Relaxed structures from a DFT study of interstitial Cl in YAl3N4 (Cm)

They can include metastable forms and reference structures, such as a clean host or a free molecule. Learned potentials proposed many of the starting structures, and made any amorphous part.

A periodic cell (Al27ClN36Y9, charge -1), relaxed in r2SCAN:
73
Lattice="0 -9.8123 0 9.1326 0 5.0285 -8.6343 -4.9061 5.0669" pbc="T T T"
N -0.424 -8.185 1.089
N -0.077 -4.816 1.35
N -0.078 -1.738 1.355
Al 1.555 -8.182 1.839
Al 1.687 -4.909 1.993
Al 1.686 -1.638 1.994
Al -1.45 -4.885 2.519
Al -1.453 -1.663 2.522
Al -1.429 -8.179 2.638
N -1.285 -9.85 3.532
N -1.285 -6.509 3.531
N 4.88 -4.917 3.483
N -1.335 -3.275 3.542
N 4.882 -1.628 3.482
N 1.155 -8.179 3.728
N -4.715 -6.508 3.948
N 1.257 -4.917 3.879
N -4.758 -3.274 3.911
N 1.257 -1.628 3.881
N -4.716 -9.848 3.95
N 5.342 -8.177 4.061
Al -5.692 -4.914 4.349
Al -5.688 -11.444 4.352
Al 0.367 -9.809 4.418
Al 0.367 -6.549 4.416
Al 0.357 -3.274 4.419
Al -5.544 -8.177 4.461
Al 6.435 -4.805 4.612
Al 6.434 -1.743 4.613
Y 3.275 -8.179 4.743
Y 3.226 -4.935 4.93
Y 3.226 -1.608 4.929
Y -8.525 -11.336 5.021
Y -8.519 -5.033 5.018
Y -2.804 -9.885 5.125
Al 6.836 -8.188 5.071
Y -2.802 -6.477 5.125
Y -2.839 -13.083 5.17
N -6.501 -11.371 6.076
N -6.499 -4.989 6.076
N 3.375 -9.732 6.226
N 3.377 -6.625 6.223
N 3.399 -3.271 6.237
N -2.287 -11.476 6.444
N 0.184 -9.741 6.415
N -2.546 -8.179 6.374
N 0.184 -6.614 6.414
N -2.286 -4.883 6.445
N 0.233 -3.273 6.398
N -5.866 -8.178 6.517
N 5.975 -4.904 6.548
N 5.973 -1.64 6.549
N 6.001 -8.179 6.838
Cl -4.781 -13.086 7.096
Al -0.553 -11.42 7.077
Al 5.001 -9.789 7.142
Al -0.821 -8.177 7.086
Al 5.002 -6.568 7.139
Al -0.554 -4.936 7.078
Al 5.011 -3.272 7.125
Al 1.913 -9.747 7.346
Al 1.913 -6.61 7.342
Al 1.913 -3.269 7.324
Al -3.964 -8.179 7.558
Al -3.045 -14.623 8.093
Al -3.039 -11.543 8.095
N 1.901 -11.426 8.213
N 1.901 -4.929 8.205
N 2.036 -8.177 8.404
N -1.335 -11.306 9.003
N -1.345 -8.178 9.001
N -1.341 -5.048 9.01
Y 0.557 -8.18 10.042

A periodic cell (Al27ClN36Y9, charge +1), relaxed in r2SCAN:
73
Lattice="0 -9.8123 0 9.1326 0 5.0285 -8.6343 -4.9061 5.0669" pbc="T T T"
N 2.2 -9.794 1.32
N -0.014 -8.109 1.303
N -0.01 -1.661 1.307
N 0.155 -4.888 1.396
Al 1.645 -8.056 2.098
Al 1.858 -4.882 2.123
Al 1.648 -1.718 2.1
Al -1.394 -11.435 2.506
Al -1.396 -8.146 2.504
Al -1.348 -4.887 2.482
N 4.733 -4.886 3.416
N -1.239 -9.79 3.462
N -1.265 -6.515 3.491
N -1.261 -3.256 3.487
N 4.905 -8.121 3.557
N 4.905 -1.655 3.555
N 1.236 -11.431 3.94
N 1.235 -8.148 3.938
N -4.682 -6.52 3.866
N -4.681 -3.248 3.863
N -4.638 -9.793 3.97
N 7.189 -9.793 3.986
Al -5.577 -4.885 4.018
N 1.269 -4.885 3.98
Al -5.525 -11.431 4.444
Al -5.523 -8.155 4.441
Al 0.364 -9.79 4.476
Al 0.366 -6.521 4.485
Al 6.349 -4.887 4.455
Al 0.367 -3.249 4.486
Al 6.43 -8.032 4.648
Al 6.432 -1.739 4.647
Y 3.222 -8.178 4.949
Y 3.225 -1.595 4.948
Y -8.582 -11.369 5.044
Y -8.583 -8.215 5.049
Y 3.218 -4.889 5.017
Y -8.58 -14.697 5.062
Y -2.775 -13.107 5.086
Y -2.717 -9.793 5.084
Y -2.778 -6.479 5.091
N 3.361 -9.793 6.333
N 3.381 -6.559 6.314
N 3.379 -3.215 6.312
N -2.555 -11.463 6.395
N -2.553 -8.125 6.395
Cl -4.711 -4.882 6.38
N -2.238 -4.885 6.426
N 0.179 -12.999 6.483
N -5.836 -11.469 6.548
N 0.099 -9.791 6.496
N -5.833 -8.115 6.544
N 0.177 -6.584 6.483
N 6.024 -4.886 6.478
N 6.027 -8.155 6.559
N 6.029 -1.617 6.558
Al -0.843 -11.427 7.13
Al 5.043 -9.793 7.131
Al -0.843 -8.158 7.131
Al 5.072 -6.545 7.076
Al -0.543 -4.884 7.096
Al 5.071 -3.227 7.075
Al 1.888 -12.982 7.398
Al 1.88 -9.793 7.444
Al 1.887 -6.602 7.397
Al -3.997 -11.455 7.548
Al -3.994 -8.131 7.546
Al -3.092 -4.887 8.037
N 1.872 -4.886 8.269
N 2.017 -11.412 8.444
N 2.016 -8.173 8.445
N -1.359 -11.385 9.02
N -1.36 -8.2 9.022

A periodic cell (Al27ClN36Y9, atomic moments summing to 0.8 μB), relaxed in r2SCAN:
73
Lattice="0 -9.8123 0 9.1326 0 5.0285 -8.6343 -4.9061 5.0669" pbc="T T T"
N -0.368 -8.151 1.118
N -0.059 -1.697 1.341
N -0.039 -4.81 1.361
Al 1.469 -8.127 1.886
Al 1.716 -4.918 2.019
Al 1.669 -1.696 2.031
Al -1.443 -11.458 2.522
Al -1.431 -4.873 2.523
Al -1.448 -8.169 2.608
N -1.289 -9.829 3.519
N -1.286 -6.508 3.521
N 4.892 -4.88 3.502
N -1.327 -3.256 3.544
N 4.898 -1.636 3.494
N 1.156 -8.169 3.76
N 5.257 -8.129 3.914
N -4.71 -6.5 3.946
N 1.255 -4.913 3.897
N -4.756 -3.276 3.914
N 1.259 -1.617 3.89
N -4.706 -9.845 3.951
Al -5.687 -4.91 4.269
Al -5.67 -11.449 4.384
Al 0.357 -9.799 4.423
Al 0.36 -6.543 4.431
Al 0.361 -3.266 4.426
Al -5.531 -8.179 4.452
Al 6.445 -4.777 4.639
Al 6.426 -1.737 4.635
Y 3.257 -8.171 4.749
Y 3.228 -4.926 4.939
Y 3.237 -1.614 4.933
Y -8.513 -11.312 5.019
Al 6.756 -8.137 4.983
Y -2.797 -9.879 5.12
Y -2.788 -6.481 5.127
Y -2.837 -13.103 5.174
N -6.557 -4.995 6.057
N -6.429 -11.424 6.156
N 3.373 -9.733 6.224
N 3.381 -6.614 6.229
N 3.406 -3.266 6.252
N -2.324 -11.484 6.444
N 0.177 -9.749 6.422
N -2.538 -8.181 6.377
N 0.197 -6.621 6.424
N -2.229 -4.898 6.438
N 0.245 -3.25 6.403
N -5.856 -8.174 6.524
N 5.991 -4.891 6.557
N 5.982 -1.633 6.559
N 5.993 -8.169 6.766
Cl -4.865 -13.666 7.016
Al -0.572 -11.421 7.061
Al 5 -9.786 7.133
Al -0.818 -8.176 7.096
Al 5.011 -6.554 7.127
Al -0.511 -4.926 7.054
Al 5.024 -3.262 7.129
Al 1.917 -6.62 7.341
Al 1.922 -3.248 7.332
Al 1.916 -9.754 7.356
Al -3.952 -8.168 7.562
Al -3.036 -14.654 8.066
Al -3.03 -11.461 8.095
N 1.925 -11.421 8.246
N 1.87 -4.927 8.209
N 2.043 -8.18 8.408
N -1.344 -11.309 9.024
N -1.329 -8.159 9.015
N -1.385 -4.992 9.047
Y 0.572 -8.175 10.049
Y 0.544 -4.989 10.027

A periodic cell (Al27ClN36Y9, charge -1), relaxed in r2SCAN:
73
Lattice="0 -9.8123 0 9.1326 0 5.0285 -8.6343 -4.9061 5.0669" pbc="T T T"
N 0.232 -4.945 1.413
N 0.244 -1.618 1.401
N 0.14 -8.209 1.488
Al 1.7 -8.216 2.536
Al -1.3 -4.91 2.504
Al 1.736 -4.919 2.513
N 2.753 -3.284 2.466
Al -1.285 -1.63 2.511
Al 1.717 -1.649 2.521
Al -1.343 -8.17 2.555
N 2.743 -6.554 2.613
Al 4.634 -6.607 2.712
Al 4.645 -3.343 2.7
Al 4.665 -9.877 2.756
N 2.77 -9.899 2.857
Al -5.477 -4.59 3.255
N -4.458 -2.928 3.369
N -1.408 -9.825 3.512
N -1.403 -6.523 3.511
N -1.363 -3.282 3.465
N -4.612 -9.535 3.562
N 4.975 -8.215 3.646
N -4.604 -6.251 3.592
N 4.966 -4.964 3.625
N 4.997 -1.719 3.617
N 0.945 -11.492 4.27
N 0.959 -8.192 4.305
N 0.996 -4.924 4.278
Al 6.572 -8.162 4.522
Al 6.581 -4.924 4.49
Al 6.592 -1.627 4.485
Al 0.134 -9.842 4.638
Al 0.137 -6.553 4.634
Al 0.133 -3.305 4.624
Y 3.151 -1.819 4.805
Y 3.158 -8.419 4.854
Y 3.171 -5.158 4.885
Y -2.997 -13.132 5.023
Y -8.283 -11.513 5.117
Y -3.011 -9.87 5.067
Y -8.342 -8.197 5.102
Y -2.988 -6.585 5.093
Y -8.339 -4.887 5.071
Cl -5.865 -13.517 5.454
N 3.386 -3.461 6.27
N -2.736 -11.526 6.423
N 3.418 -10.053 6.357
N -2.715 -8.254 6.426
N 6.19 -8.105 6.436
N 3.413 -6.801 6.379
N -2.741 -4.948 6.436
N 6.214 -4.863 6.384
N 6.256 -1.552 6.367
N -0.168 -13.097 6.523
N -0.154 -9.837 6.548
N -0.17 -6.556 6.54
Al 5.337 -3.188 6.721
Al 5.346 -9.735 6.851
Al 5.31 -6.45 6.872
Al -1.008 -11.477 7.172
Al 1.599 -9.825 7.245
Al -1 -8.201 7.171
Al 1.599 -6.545 7.223
Al -1.009 -4.909 7.166
Al 1.611 -3.278 7.171
N 1.855 -11.459 8.131
Al 3.67 -11.205 8.079
N 1.841 -4.901 8.07
N 1.836 -8.174 8.159
Al 3.649 -7.916 8.157
N -1.157 -11.458 9.085
N -1.177 -8.19 9.078
N -1.193 -4.892 9.063

A periodic cell (Al27ClN36Y9, charge +1), relaxed in HSE06:
73
Lattice="0 -9.8123 0 9.1326 0 5.0285 -8.6343 -4.9061 5.0669" pbc="T T T"
N 2.212 -9.79 1.342
N -0.019 -8.112 1.302
N -0.016 -1.66 1.304
N 0.151 -4.887 1.392
Al 1.636 -8.047 2.1
Al 1.856 -4.885 2.118
Al 1.638 -1.719 2.102
Al -1.393 -11.441 2.508
Al -1.394 -8.148 2.509
Al -1.346 -4.888 2.484
N 4.733 -4.889 3.415
N -1.241 -9.794 3.467
N -1.267 -6.515 3.497
N -1.269 -3.26 3.499
N 4.908 -8.123 3.561
N 4.908 -1.655 3.56
N 1.244 -11.433 3.942
N 1.242 -8.145 3.941
N -4.676 -6.522 3.863
N -4.676 -3.245 3.862
N -4.633 -9.789 3.97
N 7.197 -9.792 3.986
Al -5.567 -4.884 3.99
N 1.273 -4.883 3.976
Al -5.528 -11.426 4.436
Al -5.527 -8.154 4.437
Al 0.368 -9.79 4.473
Al 0.367 -6.518 4.485
Al 6.345 -4.885 4.457
Al 0.367 -3.249 4.485
Al 6.436 -8.03 4.649
Al 6.436 -1.741 4.65
Y -8.584 -11.373 5.048
Y -8.584 -8.213 5.05
Y 3.23 -8.175 4.953
Y 3.222 -4.888 5.017
Y 3.231 -1.596 4.953
Y -8.572 -14.698 5.064
Y -2.783 -13.109 5.088
Y -2.714 -9.794 5.081
Y -2.78 -6.479 5.088
N 3.36 -9.793 6.329
N 3.379 -6.557 6.312
N 3.378 -3.218 6.311
N -2.556 -11.46 6.39
N -2.555 -8.127 6.391
Cl -4.731 -4.882 6.372
N -2.253 -4.887 6.419
N -5.839 -11.469 6.547
N 0.099 -9.792 6.493
N -5.839 -8.112 6.549
N 0.179 -6.582 6.484
N 6.025 -4.885 6.479
N 0.177 -3.19 6.484
N 6.029 -11.428 6.561
N 6.029 -8.153 6.56
Al -0.844 -11.425 7.128
Al 5.041 -9.79 7.128
Al -0.843 -8.159 7.129
Al 5.074 -6.543 7.071
Al -0.558 -4.886 7.084
Al 5.073 -3.227 7.071
Al 1.886 -12.986 7.399
Al 1.882 -9.794 7.445
Al 1.887 -6.604 7.4
Al -3.99 -11.459 7.55
Al -3.99 -8.131 7.55
Al -3.086 -4.889 8.038
N 1.873 -4.889 8.278
N 2.011 -11.414 8.446
N 2.012 -8.176 8.448
N -1.358 -11.38 9.02
N -1.357 -8.201 9.021

A periodic cell (Al27ClN36Y9, net moment 1 μB), relaxed in HSE06:
73
Lattice="0 -9.8123 0 9.1326 0 5.0285 -8.6343 -4.9061 5.0669" pbc="T T T"
N -0.374 -8.153 1.121
N -0.061 -1.695 1.338
N -0.047 -4.813 1.355
Al 1.46 -8.117 1.889
Al 1.708 -4.92 2.011
Al 1.666 -1.698 2.028
Al -1.441 -11.46 2.525
Al -1.431 -4.876 2.527
Al -1.45 -8.17 2.613
N -1.291 -9.831 3.528
N -1.292 -6.51 3.531
N 4.891 -4.88 3.51
N 4.902 -1.637 3.505
N -1.331 -3.258 3.55
N 1.167 -8.17 3.765
N 5.251 -8.126 3.905
N -4.705 -6.499 3.95
N 1.262 -4.913 3.894
N -4.752 -3.278 3.92
N 1.267 -1.619 3.888
N -4.699 -9.842 3.955
Al -5.692 -4.911 4.265
Al -5.672 -11.447 4.38
Al 0.361 -9.8 4.422
Al 0.362 -6.542 4.426
Al 0.362 -3.267 4.423
Al -5.534 -8.177 4.453
Al 6.444 -4.773 4.642
Al 6.431 -1.737 4.64
Y 3.258 -8.172 4.751
Y 3.231 -4.924 4.941
Y 3.241 -1.613 4.932
Y -8.519 -11.321 5.022
Al 6.743 -8.138 4.978
Y -2.794 -9.873 5.121
Y -2.787 -6.481 5.129
Y -2.835 -13.103 5.175
N -6.437 -11.426 6.148
N -6.558 -4.99 6.06
N 3.375 -9.732 6.217
N 3.38 -6.615 6.224
N 3.407 -3.265 6.247
N -2.326 -11.481 6.436
N 0.18 -9.748 6.423
N -2.54 -8.18 6.376
N 0.199 -6.621 6.421
N -2.227 -4.897 6.433
N 0.25 -3.248 6.401
N -5.862 -8.174 6.526
N 5.989 -4.891 6.559
N 5.982 -1.635 6.562
N 5.994 -8.168 6.765
Cl -4.867 -13.684 6.999
Al -0.508 -4.926 7.045
Al -0.572 -11.42 7.053
Al 5 -9.787 7.134
Al -0.817 -8.175 7.095
Al 5.008 -6.555 7.128
Al 5.024 -3.262 7.132
Al 1.919 -6.62 7.342
Al 1.926 -3.249 7.333
Al 1.922 -9.754 7.355
Al -3.945 -8.168 7.571
Al -3.03 -14.654 8.064
Al -3.033 -11.46 8.088
N 1.92 -11.421 8.249
N 1.866 -4.927 8.213
N 2.038 -8.18 8.412
N -1.35 -11.308 9.019
N -1.325 -8.159 9.017
N -1.382 -4.991 9.047
Y 0.552 -4.982 10.033
Y 0.572 -8.173 10.051

A periodic cell (Al27ClN36Y9, charge -1), relaxed in HSE06:
73
Lattice="0 -9.8123 0 9.1326 0 5.0285 -8.6343 -4.9061 5.0669" pbc="T T T"
N -0.44 -8.185 1.09
N -0.086 -4.819 1.348
N -0.085 -1.733 1.35
Al 1.551 -8.179 1.838
Al 1.679 -4.908 1.985
Al 1.68 -1.638 1.985
Al -1.452 -4.885 2.525
Al -1.452 -1.664 2.525
Al -1.431 -8.181 2.645
N -1.287 -9.851 3.543
N -1.287 -6.511 3.541
N 4.881 -4.916 3.492
N 4.883 -1.633 3.492
N -1.338 -3.275 3.551
N 1.169 -8.177 3.731
N 1.265 -4.915 3.877
N -4.752 -3.272 3.918
N 1.267 -1.625 3.877
N -4.708 -9.847 3.954
N 5.344 -8.18 4.049
N -4.708 -6.507 3.954
Al -5.696 -4.913 4.35
Al -5.695 -11.443 4.351
Al 0.373 -9.807 4.413
Al 0.373 -6.548 4.412
Al 0.361 -3.271 4.414
Al -5.544 -8.177 4.459
Al 6.437 -4.801 4.619
Al 6.437 -1.742 4.619
Y 3.285 -8.178 4.742
Y 3.231 -4.933 4.931
Y 3.232 -1.61 4.93
Y -8.529 -11.343 5.022
Y -8.527 -5.025 5.021
Y -2.8 -9.883 5.128
Al 6.83 -8.185 5.071
Y -2.797 -6.48 5.128
Y -2.836 -13.083 5.172
N -6.512 -11.374 6.071
N -6.512 -4.983 6.071
N 3.375 -9.732 6.218
N 3.375 -6.625 6.218
N 3.402 -3.271 6.233
N -2.288 -11.474 6.441
N 0.188 -9.739 6.413
N -2.548 -8.181 6.374
N 0.189 -6.618 6.412
N -2.287 -4.886 6.44
N 0.241 -3.271 6.395
N -5.87 -8.179 6.514
N 5.974 -4.903 6.553
N 5.973 -1.64 6.553
N 6.002 -8.177 6.84
Cl -4.782 -13.086 7.09
Al -0.551 -11.417 7.067
Al 4.998 -9.788 7.141
Al -0.821 -8.178 7.087
Al 4.998 -6.568 7.14
Al -0.55 -4.938 7.065
Al 5.012 -3.271 7.13
Al 1.917 -9.749 7.345
Al 1.917 -6.612 7.345
Al 1.919 -3.274 7.325
Al -3.96 -8.181 7.565
Al -3.042 -14.63 8.09
Al -3.041 -11.541 8.092
N 1.896 -11.428 8.214
N 1.895 -4.932 8.212
N 2.03 -8.18 8.409
N -1.343 -11.304 8.996
N -1.345 -8.177 9.003
N -1.344 -5.048 9
Y 0.553 -8.181 10.047

A periodic cell (Al27ClN36Y9, net moment 1 μB), relaxed in HSE06:
73
Lattice="0 -9.8123 0 9.1326 0 5.0285 -8.6343 -4.9061 5.0669" pbc="T T T"
N -0.376 -8.209 1.128
N -0.062 -4.854 1.338
N -0.043 -1.732 1.359
Al 1.458 -8.241 1.891
Al 1.664 -4.841 2.032
Al 1.711 -1.621 2.014
Al -1.439 -4.898 2.529
Al -1.428 -1.671 2.529
Al -1.451 -8.191 2.618
N -1.292 -9.85 3.536
N -1.286 -6.528 3.528
N 4.909 -4.913 3.51
N 4.899 -1.673 3.514
N -1.328 -3.288 3.556
N 1.17 -8.186 3.766
N -4.75 -13.076 3.924
N 5.251 -8.243 3.899
N 1.267 -4.923 3.89
N 1.266 -1.627 3.897
N -4.705 -9.859 3.952
N -4.698 -6.512 3.959
N 7.247 -6.465 3.992
Al -5.694 -11.447 4.267
Al 0.364 -9.813 4.429
Al 0.365 -6.557 4.423
Al -5.671 -4.907 4.385
Al 0.365 -3.276 4.425
Al -5.529 -8.18 4.457
Al 6.434 -4.809 4.649
Al 6.45 -1.776 4.648
Y 3.263 -8.185 4.754
Y 3.244 -4.93 4.931
Y 3.236 -1.627 4.94
Y -8.555 -8.188 5.026
Al 6.739 -8.219 4.981
Y -8.519 -5.032 5.027
Y -2.788 -9.876 5.134
Y -2.789 -6.5 5.12
Y -2.834 -13.073 5.182
N -6.557 -11.368 6.065
N 3.383 -9.748 6.225
N 3.379 -6.623 6.218
N -6.433 -4.924 6.152
N 3.412 -3.281 6.252
N -2.217 -11.466 6.437
N 0.207 -9.739 6.425
N -2.532 -8.185 6.383
N 0.187 -6.61 6.424
N -2.321 -4.888 6.436
N 0.257 -3.302 6.402
N -5.865 -8.182 6.524
N 5.986 -4.909 6.57
N 5.993 -1.654 6.563
N 5.995 -8.185 6.767
Cl -4.867 -12.456 6.994
Al -0.497 -11.436 7.039
Al 5.01 -9.801 7.131
Al -0.808 -8.185 7.099
Al 5.002 -6.568 7.139
Al -0.567 -4.942 7.053
Al 5.028 -3.283 7.135
Al 1.923 -9.74 7.345
Al 1.931 -3.303 7.337
Al 1.927 -6.608 7.357
Al -3.932 -8.196 7.58
Al -3.021 -11.521 8.068
Al -3.026 -4.907 8.088
N 1.863 -11.435 8.215
N 1.925 -4.942 8.253
N 2.043 -8.181 8.413
N -1.32 -8.202 9.021
N -1.346 -5.055 9.017
Y 0.549 -11.384 10.036

A periodic cell (Al27ClN36Y9, charge -1), relaxed in HSE06:
73
Lattice="0 -9.8123 0 9.1326 0 5.0285 -8.6343 -4.9061 5.0669" pbc="T T T"
N 0.236 -4.941 1.407
N 0.249 -1.618 1.397
N 0.144 -8.207 1.48
Al 1.698 -8.213 2.541
Al -1.291 -4.91 2.507
Al 1.737 -4.914 2.516
N 2.754 -3.279 2.48
Al -1.277 -1.632 2.514
Al 1.718 -1.644 2.526
Al -1.334 -8.172 2.556
N 2.741 -6.553 2.619
Al 4.634 -6.609 2.713
Al 4.647 -3.342 2.703
Al 4.665 -9.875 2.759
N 2.77 -9.893 2.877
Al -5.479 -4.603 3.243
N -4.46 -2.936 3.372
N -1.408 -9.827 3.514
N -1.404 -6.525 3.512
N -1.368 -3.284 3.469
N -4.61 -9.547 3.561
N -4.602 -6.266 3.587
N 4.964 -4.965 3.628
N 4.997 -1.718 3.622
N 4.977 -8.215 3.652
N 0.948 -11.491 4.274
N 0.962 -8.191 4.309
N 0.998 -4.923 4.281
Al 6.575 -8.161 4.523
Al 6.579 -4.923 4.487
Al 6.592 -1.624 4.483
Al 0.137 -9.841 4.637
Al 0.139 -6.552 4.633
Al 0.135 -3.304 4.625
Y 3.15 -1.816 4.803
Y 3.157 -8.418 4.851
Y 3.171 -5.155 4.884
Y -2.996 -13.125 5.023
Y -8.295 -11.509 5.115
Y -3.005 -9.863 5.062
Y -8.353 -8.194 5.099
Y -2.984 -6.578 5.087
Y -8.339 -4.886 5.072
Cl -5.861 -13.552 5.452
N 3.383 -3.461 6.271
N -2.742 -11.518 6.414
N 3.414 -10.052 6.356
N -2.722 -8.247 6.415
N 6.194 -8.107 6.439
N 3.408 -6.799 6.372
N -2.745 -4.945 6.428
N 6.221 -4.864 6.386
N 6.262 -1.555 6.369
N -0.173 -13.093 6.526
N -0.159 -9.834 6.548
N -0.175 -6.553 6.54
Al 5.34 -3.189 6.723
Al 5.351 -9.739 6.851
Al 5.313 -6.451 6.87
Al -1.015 -11.473 7.171
Al 1.593 -9.826 7.245
Al -1.007 -8.197 7.168
Al 1.594 -6.547 7.219
Al -1.014 -4.906 7.167
Al 1.606 -3.278 7.172
N 1.854 -11.458 8.142
Al 3.669 -11.214 8.068
Al 3.652 -7.928 8.14
N 1.835 -4.904 8.075
N 1.837 -8.174 8.166
N -1.154 -11.457 9.084
N -1.176 -8.188 9.076
N -1.187 -4.89 9.064

A periodic cell (Al27ClN36Y9, net moment 1 μB), relaxed in DD-RSH-CAM:
73
Lattice="0 -9.8123 0 9.1326 0 5.0285 -8.6343 -4.9061 5.0669" pbc="T T T"
N -0.367 -8.156 1.133
N -0.07 -1.696 1.334
N -0.052 -4.817 1.35
Al 1.461 -8.113 1.89
Al 1.698 -4.923 2.008
Al 1.651 -1.708 2.027
Al -1.442 -11.462 2.525
Al -1.429 -4.875 2.526
Al -1.455 -8.168 2.607
N -1.29 -9.828 3.526
N -1.293 -6.512 3.532
N 4.9 -4.877 3.518
N 4.91 -1.634 3.513
N -1.331 -3.259 3.554
N 1.177 -8.169 3.765
N 5.249 -8.119 3.897
N -4.706 -6.499 3.949
N 1.261 -4.915 3.891
N -4.752 -3.28 3.919
N 1.263 -1.621 3.885
N -4.699 -9.84 3.957
N 7.244 -0.083 3.988
Al -5.697 -4.911 4.261
Al -5.673 -11.448 4.381
Al 0.362 -9.798 4.415
Al -5.539 -8.176 4.449
Al 0.362 -6.544 4.42
Al 0.36 -3.269 4.421
Al 6.445 -4.768 4.647
Al 6.431 -1.736 4.644
Y 3.265 -8.175 4.756
Y 3.23 -4.922 4.937
Y 3.239 -1.613 4.928
Y -8.523 -11.334 5.028
Y -8.557 -8.172 5.024
Al 6.725 -8.138 4.974
Y -2.791 -9.866 5.12
Y -2.787 -6.479 5.129
Y -2.837 -13.102 5.179
N -6.573 -5.001 6.056
N -6.435 -11.43 6.15
N 3.377 -9.737 6.217
N 3.381 -6.611 6.223
N 3.404 -3.265 6.244
N -2.322 -11.476 6.435
N 0.183 -9.749 6.423
N -2.533 -8.176 6.376
N 0.204 -6.617 6.42
N -2.22 -4.896 6.434
N 0.255 -3.248 6.402
N -5.88 -8.176 6.523
N 5.989 -4.888 6.564
N 5.981 -1.637 6.568
N 5.991 -8.169 6.761
Cl -4.865 -13.717 6.987
Al -0.571 -11.418 7.045
Al -0.506 -4.925 7.033
Al 4.996 -9.79 7.138
Al -0.813 -8.173 7.095
Al 5.003 -6.554 7.131
Al 5.017 -3.261 7.132
Al 1.921 -6.616 7.341
Al 1.928 -3.247 7.334
Al 1.926 -9.755 7.355
Al -3.915 -8.164 7.587
Al -3.02 -14.648 8.065
Al -3.017 -11.454 8.09
N 1.868 -4.925 8.216
N 1.922 -11.42 8.254
N 2.037 -8.179 8.408
N -1.353 -11.303 9.023
N -1.323 -8.157 9.021
Y 0.544 -4.978 10.034

A periodic cell (Al27ClN36Y9, charge -1), relaxed in DD-RSH-CAM:
73
Lattice="0 -9.8123 0 9.1326 0 5.0285 -8.6343 -4.9061 5.0669" pbc="T T T"
N -0.452 -8.183 1.087
N -0.09 -4.819 1.343
N -0.089 -1.731 1.346
Al 1.558 -8.179 1.838
Al 1.669 -4.909 1.984
Al 1.67 -1.636 1.984
Al -1.45 -4.881 2.523
Al -1.45 -1.664 2.523
Al -1.44 -8.179 2.637
N -1.288 -9.846 3.539
N -1.287 -6.512 3.538
N 4.888 -4.915 3.5
N 4.889 -1.633 3.499
N -1.337 -3.273 3.555
N 1.176 -8.178 3.732
N 1.262 -4.917 3.875
N -4.752 -3.272 3.92
N 1.264 -1.624 3.875
N -4.708 -9.849 3.955
N 5.351 -8.18 4.044
N -4.707 -6.507 3.955
Al -5.699 -11.444 4.353
Al 0.371 -9.805 4.406
Al 0.372 -6.551 4.405
Al -5.698 -4.913 4.352
Al 0.359 -3.272 4.412
Al -5.545 -8.178 4.455
Al 6.438 -4.799 4.621
Al 6.437 -1.747 4.622
Y 3.296 -8.179 4.746
Y 3.228 -4.932 4.928
Y 3.23 -1.613 4.927
Y -8.534 -11.346 5.024
Y -8.532 -5.017 5.023
Y -2.798 -9.88 5.127
Al 6.825 -8.184 5.072
Y -2.795 -6.482 5.126
Y -2.837 -13.086 5.177
N -6.518 -11.374 6.071
N -6.517 -4.982 6.071
N 3.375 -9.737 6.217
N 3.376 -6.621 6.216
N 3.399 -3.272 6.232
N -2.286 -11.473 6.44
N 0.19 -9.741 6.413
N -2.542 -8.181 6.373
N 0.192 -6.617 6.411
N -2.285 -4.888 6.441
N 0.242 -3.273 6.397
N -5.884 -8.179 6.508
N 5.974 -4.902 6.558
N 5.973 -1.642 6.558
N 5.994 -8.178 6.836
Cl -4.787 -13.083 7.093
Al -0.552 -11.416 7.059
Al 4.992 -9.79 7.144
Al -0.818 -8.179 7.087
Al 4.993 -6.567 7.143
Al -0.55 -4.942 7.058
Al 5.005 -3.272 7.131
Al 1.92 -9.75 7.345
Al 1.921 -6.608 7.343
Al 1.92 -3.272 7.326
Al -3.936 -8.18 7.575
Al -3.024 -14.634 8.096
Al -3.024 -11.538 8.096
N 1.897 -11.427 8.217
N 1.898 -4.93 8.214
N 2.031 -8.178 8.405
N -1.343 -11.299 8.999
N -1.341 -8.179 9.008
N -1.344 -5.059 9.002
Y 0.558 -8.18 10.049

A periodic cell (Al27ClN36Y9, net moment 1 μB), relaxed in DD-RSH-CAM:
73
Lattice="0 -9.8123 0 9.1326 0 5.0285 -8.6343 -4.9061 5.0669" pbc="T T T"
N -0.365 -8.209 1.136
N -0.071 -4.852 1.333
N -0.048 -1.73 1.356
Al 1.462 -8.245 1.891
Al 1.651 -4.837 2.026
Al 1.702 -1.624 2.01
Al -1.439 -4.896 2.527
Al -1.427 -1.67 2.531
Al -1.453 -8.19 2.61
N -1.293 -9.845 3.538
N -1.286 -6.529 3.528
N 4.916 -4.916 3.519
N 4.906 -1.675 3.522
N -1.327 -3.286 3.557
N 1.177 -8.187 3.766
N -4.751 -13.074 3.924
N 5.25 -8.246 3.897
N 1.266 -4.923 3.883
N 1.265 -1.627 3.893
N -4.704 -9.857 3.951
N -4.695 -6.515 3.959
N 7.242 -6.468 3.997
Al -5.696 -11.445 4.264
Al 0.365 -9.812 4.423
Al 0.365 -6.558 4.417
Al -5.671 -4.908 4.384
Al 0.364 -3.277 4.422
Al -5.536 -8.18 4.452
Al 6.437 -4.812 4.651
Al 6.451 -1.778 4.652
Y 3.268 -8.184 4.76
Y 3.242 -4.933 4.93
Y 3.235 -1.625 4.939
Y -8.553 -8.187 5.026
Al 6.725 -8.219 4.977
Y -8.521 -5.026 5.03
Y -2.785 -9.884 5.135
Y -2.786 -6.497 5.121
Y -2.832 -13.073 5.183
N -6.576 -11.359 6.056
N 3.382 -9.75 6.226
N 3.38 -6.621 6.219
N -6.433 -4.926 6.154
N 3.409 -3.281 6.248
N -2.212 -11.469 6.437
N 0.209 -9.742 6.424
N -2.527 -8.188 6.38
N 0.189 -6.61 6.426
N -2.319 -4.888 6.437
N 0.261 -3.301 6.402
N -5.88 -8.183 6.52
N 5.984 -4.906 6.574
N 5.992 -1.655 6.568
N 5.993 -8.186 6.764
Cl -4.862 -12.445 6.992
Al -0.497 -11.436 7.03
Al -0.567 -4.942 7.046
Al 5.006 -9.802 7.133
Al -0.807 -8.188 7.099
Al 4.999 -6.566 7.14
Al 5.021 -3.283 7.136
Al 1.924 -9.743 7.345
Al 1.933 -3.3 7.338
Al 1.93 -6.604 7.358
Al -3.903 -8.199 7.595
Al -3.015 -11.526 8.068
Al -3.014 -4.909 8.093
N 1.867 -11.434 8.219
N 1.926 -4.939 8.256
N 2.04 -8.18 8.41
N -1.319 -8.203 9.025
N -1.349 -5.057 9.022
Y 0.544 -11.384 10.039
